Relaxed structures: Pnma SrCaSi(101) on Pna21 ZnSiN2(120)

1 cell of SrCaSi(101) on 1 of ZnSiN2(120), with [010] along [001]; the film is strained by +2.2% and +0.1% in the plane and −0.7% along its normal. The learned potential PET-MAD placed the film on the substrate, for up to three pairs of terminations. DFT then relaxed up to 6 Å on each side of the interface, with the rest of the substrate held and the rest of the film rigid, and the same atoms of each slab alone.

The interface (16 Ca, 56 N, 44 Si, 16 Sr and 28 Zn atoms), relaxed in r2SCAN+rVV10:
160
Lattice="5.0186 0 0 0 12.1801 0 0 0 56" pbc="T T F"
N 3.226 1.043 7.58
N 2.989 9.903 7.705
N 3.272 4.251 7.93
Zn 4.835 10.135 7.97
Si 4.744 1.057 8.122
N 2.982 7.072 8.059
Zn 4.889 7.108 8.077
Si 4.874 4.069 8.166
Zn 2.453 11.614 8.363
N 0.506 2.55 8.476
Zn 2.483 2.528 8.565
N 0.78 5.401 8.572
Si 2.527 5.587 8.706
Si 2.53 8.623 8.688
N 0.499 11.882 8.789
N 0.771 8.619 8.921
N 3.276 8.717 10.31
N 2.964 5.449 10.422
Si 5.004 8.747 10.484
Si 5.011 11.761 10.495
Zn 4.992 2.558 10.627
Zn 4.989 5.671 10.577
N 3.297 11.938 10.557
N 2.98 2.573 10.69
N 0.497 10.257 11.193
N 0.783 0.885 11.327
Si 2.529 1.035 11.4
Si 2.513 4.092 11.41
Zn 2.518 7.208 11.382
Zn 2.534 10.252 11.36
N 0.488 7.387 11.468
N 0.766 4.111 11.593
N 3.28 4.243 12.962
N 2.985 0.962 13.097
Si 5.015 4.251 13.148
Si 5.015 7.296 13.147
Zn 0 1.159 13.179
N 3.28 7.456 13.242
Zn 0 10.291 13.173
N 2.985 10.27 13.386
N 0.476 5.775 13.86
N 0.771 8.589 14.003
Zn 2.51 2.705 14.066
N 0.476 2.902 14.148
Zn 2.51 5.754 14.072
Si 2.506 8.749 14.099
Si 2.506 11.793 14.098
N 0.771 11.801 14.284
N 3.28 11.934 15.642
Si 5.015 2.806 15.828
N 2.985 8.653 15.778
Si 5.015 11.942 15.828
N 3.28 2.966 15.923
Zn 0 5.801 15.854
Zn 0 8.85 15.86
N 2.985 5.78 16.066
N 0.476 1.286 16.541
N 0.771 4.099 16.684
Zn 2.51 10.396 16.747
Zn 2.51 1.264 16.753
Si 2.506 4.26 16.779
Si 2.506 7.304 16.778
N 0.476 10.593 16.829
N 0.771 7.312 16.965
N 3.28 7.445 18.323
Zn 0 1.312 18.535
N 2.985 4.164 18.459
Zn 0 4.361 18.541
Si 5.015 7.453 18.509
Si 5.015 10.497 18.508
N 3.28 10.657 18.604
N 2.985 1.291 18.747
N 0.476 8.976 19.221
Zn 2.51 5.907 19.428
Zn 2.51 8.955 19.434
N 0.771 11.79 19.365
Si 2.506 2.814 19.459
N 0.476 6.104 19.509
Si 2.506 11.95 19.46
N 0.771 2.822 19.645
N 3.282 2.988 20.993
N 2.984 11.838 21.142
Si 5.015 2.958 21.183
Si 0.001 5.999 21.186
Zn 5.014 9.007 21.232
Zn 5.015 12.039 21.225
N 3.279 6.14 21.291
N 2.976 8.979 21.476
N 0.496 4.483 21.887
Zn 2.488 1.429 22.028
N 0.762 7.3 22.038
N 0.482 1.59 22.139
Si 2.498 7.421 22.143
Zn 2.525 4.451 22.202
Si 2.482 10.526 22.165
N 0.744 10.511 22.363
Si 0.001 1.54 23.83
N 3.294 1.74 23.79
Zn 0.014 4.576 23.848
N 2.974 7.308 23.843
N 3.222 10.668 23.776
Zn 4.967 7.51 23.907
Si 4.999 10.667 23.948
N 3.028 4.504 24.3
Zn 2.226 9.007 24.419
N 0.449 0.031 24.597
N 0.774 2.848 24.622
Zn 2.496 0.188 24.797
Si 2.494 2.898 24.808
N 0.709 6.043 25.028
Si 2.419 6.026 24.989
N 0.385 9.324 24.971
Sr 0.181 4.158 26.742
Ca 0.404 7.73 26.739
Si 2.922 1.797 26.912
Sr 3.14 10.284 26.901
Ca 0.43 0.572 27.036
Si 2.898 6.405 27.491
Si 0.423 10.256 29.026
Ca 2.768 3.734 29.058
Ca 2.872 8.662 29.755
Sr 2.877 0.434 30.178
Sr 0.325 6.229 30.198
Si 0.286 3.064 30.478
Si 2.857 7.21 32.342
Sr 0.349 9.859 32.317
Sr 2.857 3.976 32.56
Ca 0.348 1.4 33.001
Si 2.857 11.931 33.572
Ca 0.348 6.481 33.919
Ca 2.858 9.08 34.785
Si 0.351 3.63 35.133
Ca 2.858 1.98 35.701
Sr 0.35 11.587 36.144
Sr 2.86 5.702 36.39
Si 0.35 8.352 36.363
Si 2.857 0.386 38.336
Sr 0.349 3.035 38.311
Sr 2.857 9.332 38.554
Ca 0.348 6.755 38.995
Si 2.857 5.106 39.566
Ca 0.348 11.837 39.914
Ca 2.858 2.256 40.779
Si 0.351 8.986 41.127
Ca 2.858 7.336 41.695
Sr 0.35 4.763 42.138
Si 0.35 1.528 42.358
Sr 2.86 11.058 42.384
Si 2.858 5.753 44.226
Sr 0.351 8.34 44.309
Sr 2.856 2.565 44.506
Ca 0.348 0.009 45.06
Si 2.855 10.532 45.715
Ca 0.35 4.981 45.796
Ca 2.86 7.58 46.703
Si 0.347 2.252 47.144
Ca 2.857 0.778 47.653
Si 0.351 6.834 48.02
Sr 0.341 9.899 47.98
Sr 2.864 4.57 48.459

The strained slab of Pnma SrCaSi(101) alone (16 Ca, 16 Si and 16 Sr atoms), relaxed in r2SCAN+rVV10:
48
Lattice="5.0186 0 0 0 12.1801 0 0 0 35.84" pbc="T T F"
Sr 0.359 4.115 6.78
Si 2.868 1.898 7.268
Sr 2.868 11.007 7.289
Ca 0.359 7.934 7.597
Si 2.868 6.482 8.126
Ca 0.359 1.142 8.555
Ca 2.868 3.77 9.445
Si 0.358 10.379 9.521
Ca 2.868 8.726 10.206
Sr 0.359 6.166 10.758
Sr 2.869 0.423 10.949
Si 0.359 2.983 11.041
Si 2.869 7.214 12.912
Sr 0.36 9.863 12.887
Sr 2.868 3.98 13.13
Ca 0.36 1.404 13.572
Si 2.869 11.934 14.143
Ca 0.36 6.485 14.49
Ca 2.869 9.084 15.356
Si 0.362 3.634 15.703
Ca 2.869 1.984 16.271
Sr 0.361 11.591 16.715
Si 0.361 8.356 16.934
Sr 2.871 5.706 16.96
Si 2.869 0.389 18.907
Sr 0.36 3.039 18.882
Sr 2.868 9.335 19.125
Ca 0.36 6.759 19.566
Si 2.869 5.11 20.137
Ca 0.36 11.84 20.484
Ca 2.869 2.259 21.35
Si 0.362 8.989 21.698
Ca 2.869 7.34 22.266
Sr 0.361 4.766 22.709
Si 0.361 1.532 22.928
Sr 2.871 11.061 22.955
Si 2.87 5.756 24.797
Sr 0.363 8.343 24.88
Sr 2.868 2.568 25.077
Ca 0.36 0.013 25.631
Si 2.867 10.536 26.285
Ca 0.362 4.985 26.367
Ca 2.871 7.583 27.274
Si 0.359 2.256 27.715
Ca 2.868 0.782 28.224
Si 0.363 6.838 28.59
Sr 0.352 9.903 28.551
Sr 2.876 4.574 29.03
